Relaxed point defects in Hg5Cd5Te2S8 (P21)

Each is one defect in a periodic cell, named by the atoms that it adds and removes. Nearby atoms may have rearranged, and its site needn't be the most stable one. Unless it was free, the lattice is the bulk crystal's, which may come from another functional.

One Cd vacancy (Cd19Hg20S32Te8), relaxed in r2SCAN+rVV10:
79
Lattice="3.655 6.9268 -10.5706 7.31 0 -21.1412 -14.6803 0 -0.0172" pbc="T T T"
S 2.554 6.149 -29.461
S 8.545 6.247 -29.04
S 6.722 6.059 -28.026
S -0.986 6.062 -27.185
S -4.631 6.053 -25.872
Cd 2.461 3.528 -25.333
Cd -4.811 3.607 -25.346
S 2.336 6.095 -25.345
Hg 6.305 3.442 -23.586
S -5.96 2.714 -23.288
S 1.139 2.689 -23.338
Te 6.42 6.212 -23.269
Cd -1.243 3.593 -23.223
S -1.205 6.131 -23.188
Te 4.796 2.602 -21.277
Te -4.993 6.271 -21.341
S 2.329 6.14 -21.157
Hg -2.207 0.09 -21.083
S -2.298 2.666 -21.087
Hg -4.72 3.516 -21.089
Hg 2.182 3.569 -21.141
Hg -2.345 6.888 -20.962
Hg 4.845 6.723 -20.941
Cd 1.287 0.094 -19.078
S 1.185 2.646 -18.957
Te -6.295 2.65 -18.94
Cd -1.213 3.524 -18.947
S -1.13 6.079 -18.901
Hg -6.275 6.636 -18.897
S 5.975 5.883 -18.846
Hg -5.49 0.058 -18.735
Hg 5.488 3.226 -18.717
S 2.429 6.14 -16.97
Cd -2.332 0.176 -16.884
S -2.419 2.704 -16.861
Cd 2.442 3.579 -16.908
S -4.855 6.141 -16.809
Hg -4.86 3.545 -16.724
S 4.686 2.53 -16.535
S 1.08 2.693 -14.904
Cd -8.515 3.726 -14.913
S -8.471 6.233 -14.919
S -1.285 6.182 -14.855
Cd -1.276 3.642 -14.767
Cd -6.045 0.102 -14.684
S -6.173 2.672 -14.683
Hg 0.883 0.221 -14.36
Hg -9.373 0.541 -13.735
S -2.571 2.635 -12.82
S -9.684 2.763 -12.788
Hg 2.477 3.331 -12.849
Cd -2.498 0.087 -12.675
Cd -4.946 3.57 -12.653
S -4.875 6.121 -12.721
Te 2.408 6.131 -12.668
Hg -1.455 3.458 -10.678
S -1.603 6.045 -10.71
Te -8.446 5.954 -10.601
S -5.931 2.61 -10.507
Te 1.174 2.623 -10.474
Hg -8.415 3.087 -10.518
Hg 0.829 6.716 -10.428
Cd -2.42 0.1 -8.465
S -2.518 2.644 -8.46
Cd -4.89 3.593 -8.402
Te -9.983 2.64 -8.28
Hg 2.219 3.917 -8.125
Cd -1.138 3.529 -6.525
Cd -6.129 0.086 -6.384
Cd 1.176 0.098 -6.336
S -5.992 2.642 -6.305
Hg -8.395 3.452 -6.159
S 1.174 2.61 -6.124
Hg -2.525 0.164 -4.39
S -2.437 2.759 -4.434
Cd -9.726 0.13 -4.189
S -9.742 2.666 -4.11
Cd -6.171 0.149 -2.257
Hg -13.307 0.21 -2.271
